Relaxed structures from a DFT study of interstitial H in amorphous Ga2O3

They can include metastable forms and reference structures, such as a clean host or a free molecule. Learned potentials proposed many of the starting structures, and made any amorphous part.

A periodic cell (Ga72HO108, charge -1), relaxed in HSE06:
181
Lattice="12.8193 0 0 0 12.8193 0 0 0 12.8193" pbc="T T T"
O 12.21 9.557 0.121
Ga 8.121 9.532 0.2
O 10.689 2.364 0.304
Ga 11.56 3.998 0.323
O 4.115 7.932 0.27
O 2.798 12.601 0.276
O 8.124 3.873 0.498
Ga 6.506 1.742 0.625
O 1.876 9.777 0.607
O 5.735 0.072 0.676
Ga 1.655 1.16 0.706
O 8.141 11.297 0.701
Ga 1.897 4.674 0.863
O 10.539 12.263 0.869
Ga 4.918 6.359 0.977
Ga 3.221 10.973 1.073
O 6.707 5.713 1.345
O 0.968 7.272 1.311
O 0.134 0.333 1.418
O 2.027 2.807 1.43
O 7.263 8.585 1.473
Ga 11.246 1.152 1.598
Ga 10.469 6.834 1.597
O 3.623 5.298 1.73
O 11.056 5.057 1.771
Ga 8.074 6.974 1.816
Ga 0.247 9.023 1.817
O 4.873 10.644 2.065
Ga 7.289 4.083 2.242
Ga 9.114 12.054 2.159
O 6.567 2.382 2.314
O 12.05 2.755 2.514
O 11.402 8.185 2.469
O 1.107 4.929 2.587
Ga 5.575 12.363 2.567
O 5.225 7.33 2.778
O 12.398 10.559 2.771
O 9.867 0.814 2.949
O 4.368 1.023 2.859
O 2.411 11.399 2.887
Ga 1.066 3.022 3.034
Ga 0.533 12.147 2.991
Ga 5.465 9.196 3.056
O 7.354 12.249 3.078
H 6.014 6.91 3.169
Ga 10.783 3.931 3.332
O 8.82 4.009 3.301
Ga 1.344 6.699 3.258
O 1.433 8.589 3.284
O 1.618 1.011 3.448
O 9.456 10.726 3.445
Ga 4.007 5.2 3.54
Ga 5.099 2.604 3.558
O 5.752 4.437 3.556
O 7.764 6.683 3.742
Ga 10.955 9.574 3.692
Ga 3.186 0.07 4.031
O 3.457 3.498 4.15
Ga 2.399 9.831 4.119
O 6.944 9.463 4.161
O 2.876 6.365 4.404
O 4.136 9.206 4.392
Ga 7.866 11.056 4.449
O 12.429 0.015 4.537
O 4.865 12.091 4.522
Ga 8.637 5.27 4.619
O 10.5 5.404 4.664
Ga 9.723 1.243 4.766
Ga 8.086 8.151 4.82
O 9.898 8.284 4.835
O 10.887 2.716 4.891
O 0.946 3.08 4.927
O 0.381 6.772 5.023
Ga 0.833 1.207 5.277
O 5.743 2.082 5.255
O 1.672 10.945 5.29
O 11.605 10.019 5.428
Ga 5.862 0.295 5.67
Ga 2.542 3.591 5.746
O 2.54 0.636 5.785
O 8.411 2.062 5.789
Ga 11.639 6.282 5.814
O 7.432 12.198 5.847
Ga 11.766 11.787 5.886
O 10.085 12.586 5.919
O 7.569 4.929 6.03
Ga 1.879 6.801 6.175
Ga 4.242 8.705 6.161
Ga 6.578 3.352 6.289
O 8.607 9.991 6.312
O 7.328 7.639 6.444
O 2.429 8.572 6.406
Ga 11.623 3.155 6.5
Ga 10.379 9.175 6.548
O 12.342 4.801 6.771
O 2.378 5.097 6.835
O 12.794 1.773 6.931
O 5.483 9.859 6.863
O 5.241 4.538 7.013
Ga 6.344 6.103 7.022
Ga 1.543 10.527 7.026
O 3.214 2.7 7.237
O 4.8 7.268 7.235
O 10.897 7.417 7.156
Ga 8.815 11.761 7.219
O 0.122 11.843 7.302
O 4.985 0.261 7.361
Ga 7.205 9.287 7.385
Ga 3.183 0.843 7.497
Ga 8.851 2.085 7.562
O 10.372 3.073 7.907
O 3.113 11.209 7.877
Ga 5.198 11.349 7.909
O 7.257 2.88 7.98
O 10.466 10.521 7.959
O 0.909 6.872 8.088
Ga 3.661 4.234 8.249
Ga 0.592 5.074 8.331
O 7.197 11.15 8.282
O 8.998 0.427 8.353
O 0.661 9.785 8.55
Ga 0.212 1.192 8.659
O 6.764 5.852 8.848
Ga 10.952 6.86 8.932
Ga 12.04 11.004 8.886
O 2.014 0.781 9.003
Ga 4.303 7.398 9.024
O 7.546 8.811 9.141
O 11.767 0.038 9.307
Ga 6.675 4.014 9.289
O 1.757 4.071 9.297
O 11.734 5.213 9.303
O 2.936 8.573 9.267
O 3.712 5.737 9.431
Ga 0.981 8.165 9.405
O 4.934 3.38 9.541
Ga 3.139 10.353 9.525
O 4.981 10.673 9.638
Ga 10.94 3.547 9.729
Ga 10.1 0.501 9.832
O 12.53 2.596 9.819
O 9.35 6.72 9.781
Ga 7.347 7.191 10.04
O 11.871 8.05 10.006
Ga 6.882 10.413 10.007
O 9.768 2.196 10.379
O 5.429 7.807 10.399
O 2.046 11.219 10.722
O 7.697 3.924 10.774
Ga 2.366 0.207 10.861
O 4.196 0.634 10.874
Ga 1.166 3.206 10.916
O 12.121 10.787 10.862
O 6.761 12.061 10.979
Ga 4.504 2.458 11.08
O 9.634 12.071 11.065
Ga 3.61 5.199 11.178
O 1.333 8.415 11.265
O 3.018 3.463 11.513
Ga 9.528 5.988 11.458
O 10.378 4.357 11.566
O 1.296 1.426 11.678
Ga 11.29 8.463 11.717
O 6.89 9.466 11.662
O 7.769 6.479 11.757
Ga 0.869 10.151 11.804
Ga 5.13 8.907 11.888
Ga 5.135 12.167 11.893
Ga 9.105 2.821 12.057
O 5.171 5.539 12.085
O 9.764 9.528 12.133
Ga 8.16 12.43 12.084
Ga 6.851 4.75 12.23
O 4.323 10.554 12.237
Ga 10.84 11.124 12.249
O 2.353 5.924 12.284
O 5.677 2.91 12.364
O 0.421 4.095 12.442
O 10.773 6.899 12.516
O 8.112 1.314 12.64
Ga 2.176 7.718 12.816
